Relaxed point defects in BiInTe3 (P21/m)

Each is one defect in a periodic cell, named by the atoms that it adds and removes. Nearby atoms may have rearranged, and its site needn't be the most stable one. Unless it was free, the lattice is the bulk crystal's, which may come from another functional.

Si in place of one Bi atom (Bi9In10SiTe30, charge -1), relaxed in r2SCAN+rVV10:
50
Lattice="-8.1333 8.5592 -0.211 -0.2122 4.2796 11.2129 8.1333 12.8389 0.211" pbc="T T T"
Te -2.102 13.911 0.119
Te -1.995 5.285 0.184
Te -2.06 9.605 0.191
Te 5.986 9.613 0.375
Te 6.004 13.866 0.368
In -3.606 16.012 1.301
In -3.46 7.41 1.379
In -3.514 11.772 1.353
In 4.506 11.75 1.527
In 4.578 16.033 1.523
Te -0.176 7.415 3.603
Te -0.189 11.789 3.605
Te -0.151 16.163 3.628
Te -0.081 3.031 3.716
Te -0.133 20.509 3.724
Te -4.303 7.735 3.934
Te -4.265 11.677 3.947
Te -4.199 16.03 3.944
Te 3.921 11.802 4.167
Te 3.964 16.157 4.156
Si -6.816 9.613 4.795
Bi 1.62 5.277 4.948
Bi 1.54 9.614 4.895
Bi 1.566 13.96 4.901
Bi 1.658 18.324 4.945
Bi -1.948 7.474 6.172
Bi -1.963 11.746 6.185
Bi -1.819 16.081 6.235
Bi -1.83 20.369 6.29
Bi 6.341 16.001 6.484
Te -4.271 9.589 7.021
Te -4.177 13.905 7.087
Te 3.942 9.62 7.241
Te 3.937 13.891 7.258
Te 3.961 18.122 7.27
Te -0.094 5.359 7.518
Te -0.116 9.612 7.462
Te -0.086 13.895 7.485
Te -0.055 18.222 7.549
Te -0.005 22.458 7.511
In -4.576 9.644 9.707
In -4.674 13.886 9.762
In 3.41 9.611 9.898
In 3.391 13.916 9.912
In 3.392 18.205 9.921
Te -6.093 11.728 10.908
Te -6.146 16.037 10.892
Te 1.932 11.758 11.051
Te 1.911 16.06 11.061
Te 1.985 20.377 11.061

Si in place of one Bi atom (Bi9In10SiTe30, charge +1), relaxed in r2SCAN+rVV10:
50
Lattice="-8.1333 8.5592 -0.211 -0.2122 4.2796 11.2129 8.1333 12.8389 0.211" pbc="T T T"
Te -2.1 13.949 0.156
Te -2.421 9.619 0.286
Te 6.063 14.031 0.296
Te -2.035 18.218 0.258
Te -2.386 5.623 0.551
In -3.585 16.069 1.32
In -3.68 11.915 1.362
In -4.148 7.681 1.496
In 4.596 11.881 1.46
In 4.432 16.047 1.453
Te -0.309 20.159 3.389
Te 0.187 2.859 3.488
Te -0.168 15.99 3.629
Te -0.2 11.719 3.737
Te -0.394 7.332 3.925
Te -4.242 16.066 3.965
Te 3.832 11.73 4.085
Te -4.055 11.854 4.056
Te 3.926 16.066 4.119
Te -4.755 8.157 4.19
Si -7.151 9.219 4.255
Bi 1.615 18.201 4.892
Bi 1.478 9.539 5.011
Bi 1.577 13.888 4.966
Bi 1.875 5.236 5.071
Bi -2.012 20.182 6.101
Bi 6.443 15.915 6.291
Bi -1.756 16.002 6.256
Bi -1.807 11.714 6.395
Bi -1.643 7.395 6.673
Te 0.308 22.236 6.916
Te 4.108 18.048 7.069
Te -4.061 9.544 7.192
Te 3.998 9.541 7.233
Te -4.12 13.891 7.169
Te 4.159 13.869 7.272
Te -0.029 18.209 7.462
Te -0.009 13.931 7.62
Te 0.022 5.03 7.654
Te 0.09 9.699 7.744
In 3.527 18.281 9.733
In -4.717 9.797 9.804
In -4.964 14.01 9.772
In 3.457 9.739 9.9
In 3.587 13.972 9.935
Te -6.491 11.829 10.78
Te 2.064 16.142 10.92
Te 1.943 20.335 10.905
Te 1.999 11.898 11.026
Te 1.86 7.71 11.082

Si in place of one Bi atom (Bi9In10SiTe30, atomic moments summing to 0.6 μB), loosely relaxed in r2SCAN+rVV10:
50
Lattice="-8.1333 8.5592 -0.211 -0.2122 4.2796 11.2129 8.1333 12.8389 0.211" pbc="T T T"
Te -2.065 13.85 0.145
Te -1.905 5.212 0.248
Te -1.917 9.554 0.165
Te 5.951 9.572 0.315
Te 5.997 13.823 0.372
In -3.6 15.968 1.265
In -3.313 7.389 1.393
In -3.429 11.668 1.357
In 4.479 11.699 1.488
In 4.609 15.987 1.572
Te -0.185 11.809 3.532
Te -0.146 7.395 3.618
Te -0.156 16.27 3.613
Te -0.184 3.068 3.79
Te -0.081 20.637 3.781
Te -4.177 7.774 3.943
Te -4.377 11.385 3.923
Te -4.192 15.891 3.912
Te 3.935 11.819 4.141
Te 3.953 16.251 4.19
Bi 1.567 9.639 4.841
Bi 1.551 14.001 4.839
Si -6.922 9.752 4.92
Bi 1.534 5.271 4.999
Bi 1.589 18.374 4.997
Bi -1.966 11.775 6.109
Bi -1.91 7.536 6.197
Bi -1.872 16.12 6.189
Bi -1.886 20.429 6.305
Bi 6.226 16.085 6.556
Te -4.27 9.616 7.067
Te -4.185 13.906 7.051
Te 3.921 9.646 7.214
Te 3.858 13.94 7.236
Te 3.906 18.246 7.287
Te -0.082 9.71 7.396
Te -0.112 13.914 7.39
Te -0.11 18.254 7.549
Te -0.107 5.397 7.562
Te -0.083 22.534 7.573
In -4.486 9.584 9.772
In -4.54 13.812 9.757
In 3.463 9.543 9.892
In 3.32 13.863 9.898
In 3.369 18.189 9.951
Te -6.048 15.949 10.869
Te -5.962 11.699 10.962
Te 1.93 11.667 11.035
Te 1.874 16.029 11.044
Te 2.012 20.367 11.124

Si in place of one Bi atom (Bi9In10SiTe30, charge +1), relaxed in HSE06:
50
Lattice="-8.1333 8.5592 -0.211 -0.2122 4.2796 11.2129 8.1333 12.8389 0.211" pbc="T T T"
Te -2.141 13.966 0.182
Te -2.449 9.628 0.317
Te 6.004 14.028 0.331
Te -2.084 18.227 0.293
Te -2.427 5.64 0.583
In -3.619 16.078 1.331
In -3.7 11.922 1.367
In -4.168 7.693 1.506
In 4.561 11.88 1.48
In 4.409 16.059 1.481
Te -0.313 20.147 3.397
Te 0.228 2.852 3.532
Te -0.139 16.004 3.67
Te -0.183 11.732 3.782
Te -0.377 7.373 3.981
Te -4.248 16.077 3.979
Te 3.833 11.743 4.108
Te -4.067 11.867 4.058
Te 3.907 16.087 4.144
Te -4.784 8.192 4.186
Si -7.167 9.199 4.27
Bi 1.61 18.22 4.907
Bi 1.473 9.548 5.024
Bi 1.574 13.89 4.987
Bi 1.908 5.248 5.083
Bi -2.025 20.172 6.08
Bi -1.748 15.991 6.236
Bi 6.457 15.894 6.264
Bi -1.807 11.689 6.384
Bi -1.628 7.372 6.683
Te 0.288 22.223 6.907
Te -4.111 13.873 7.148
Te 4.118 18.021 7.06
Te -4.052 9.545 7.17
Te 4.003 9.529 7.216
Te 4.168 13.854 7.255
Te -0.051 18.187 7.417
Te 0.022 4.996 7.6
Te -0.036 13.916 7.581
Te 0.091 9.684 7.706
In 3.538 18.282 9.721
In -4.678 9.806 9.786
In -4.929 14.007 9.758
In 3.479 9.739 9.881
In 3.599 13.973 9.915
Te -6.442 11.83 10.755
Te 2.091 16.14 10.896
Te 1.99 20.351 10.883
Te 2.027 11.891 10.986
Te 1.898 7.702 11.053

Si in place of one Bi atom (Bi9In10SiTe30, atomic moments summing to 0.6 μB), relaxed in HSE06:
50
Lattice="-8.1333 8.5592 -0.211 -0.2122 4.2796 11.2129 8.1333 12.8389 0.211" pbc="T T T"
Te -1.968 9.558 0.172
Te -2.115 13.829 0.192
Te -1.963 5.224 0.257
Te 5.92 9.568 0.352
Te 5.966 13.827 0.395
In -3.619 15.966 1.293
In -3.346 7.4 1.401
In -3.478 11.645 1.364
In 4.468 11.701 1.513
In 4.589 15.987 1.589
Te -0.155 11.816 3.583
Te -0.122 7.417 3.664
Te -0.121 16.282 3.663
Te -0.175 3.083 3.818
Te -0.06 20.676 3.81
Te -4.163 7.831 3.95
Te -4.374 11.383 3.945
Te -4.2 15.898 3.934
Te 3.919 11.839 4.157
Te 3.934 16.268 4.199
Bi 1.565 9.653 4.877
Si -6.942 9.781 4.938
Bi 1.549 14.008 4.869
Bi 1.513 5.287 5.028
Bi 1.583 18.399 5.007
Bi -1.947 11.753 6.111
Bi -1.922 7.539 6.182
Bi -1.868 16.103 6.171
Bi -1.882 20.414 6.272
Bi 6.211 16.073 6.53
Te -4.234 9.599 7.043
Te -4.157 13.885 7.028
Te 3.948 9.626 7.213
Te 3.88 13.907 7.217
Te 3.923 18.222 7.265
Te -0.092 9.692 7.377
Te -0.124 13.901 7.361
Te -0.15 5.377 7.531
Te -0.119 18.245 7.496
Te -0.103 22.525 7.528
In -4.48 9.58 9.737
In -4.541 13.811 9.723
In 3.48 9.538 9.887
In 3.356 13.864 9.878
In 3.398 18.188 9.931
Te -6.032 15.941 10.837
Te -5.931 11.689 10.929
Te 1.977 11.676 11.01
Te 1.927 16.026 11.024
Te 2.052 20.363 11.097

Si in place of one Bi atom (Bi9In10SiTe30, charge -1), relaxed in HSE06:
50
Lattice="-8.1333 8.5592 -0.211 -0.2122 4.2796 11.2129 8.1333 12.8389 0.211" pbc="T T T"
Te -2.136 13.91 0.146
Te -2.042 5.297 0.213
Te -2.089 9.607 0.213
Te 5.946 9.618 0.397
Te 5.974 13.871 0.39
In -3.624 16.015 1.313
In -3.48 7.424 1.399
In -3.531 11.769 1.361
In 4.488 11.756 1.541
In 4.562 16.031 1.544
Te -0.159 7.432 3.638
Te -0.169 11.804 3.649
Te -0.128 16.166 3.673
Te -0.064 3.037 3.75
Te -0.114 20.526 3.758
Te -4.295 7.74 3.954
Te -4.264 11.691 3.954
Te -4.21 16.052 3.953
Te 3.908 11.819 4.177
Te 3.944 16.167 4.172
Si -6.825 9.622 4.83
Bi 1.531 9.625 4.919
Bi 1.561 13.962 4.926
Bi 1.611 5.285 4.966
Bi 1.652 18.334 4.964
Bi -1.949 7.476 6.154
Bi -1.966 11.735 6.165
Bi -1.819 16.076 6.211
Bi -1.828 20.362 6.264
Bi 6.342 15.989 6.458
Te -4.253 9.577 6.999
Te -4.164 13.889 7.078
Te 3.95 9.598 7.23
Te 3.941 13.88 7.242
Te 3.971 18.113 7.262
Te -0.138 9.601 7.426
Te -0.11 13.89 7.437
Te -0.126 5.345 7.477
Te -0.075 18.211 7.507
Te -0.028 22.444 7.489
In -4.553 9.635 9.679
In -4.649 13.882 9.751
In 3.431 9.608 9.884
In 3.408 13.912 9.894
In 3.414 18.203 9.911
Te -6.044 11.714 10.88
Te -6.107 16.033 10.866
Te 1.968 11.755 11.026
Te 1.95 16.054 11.036
Te 2.029 20.377 11.044
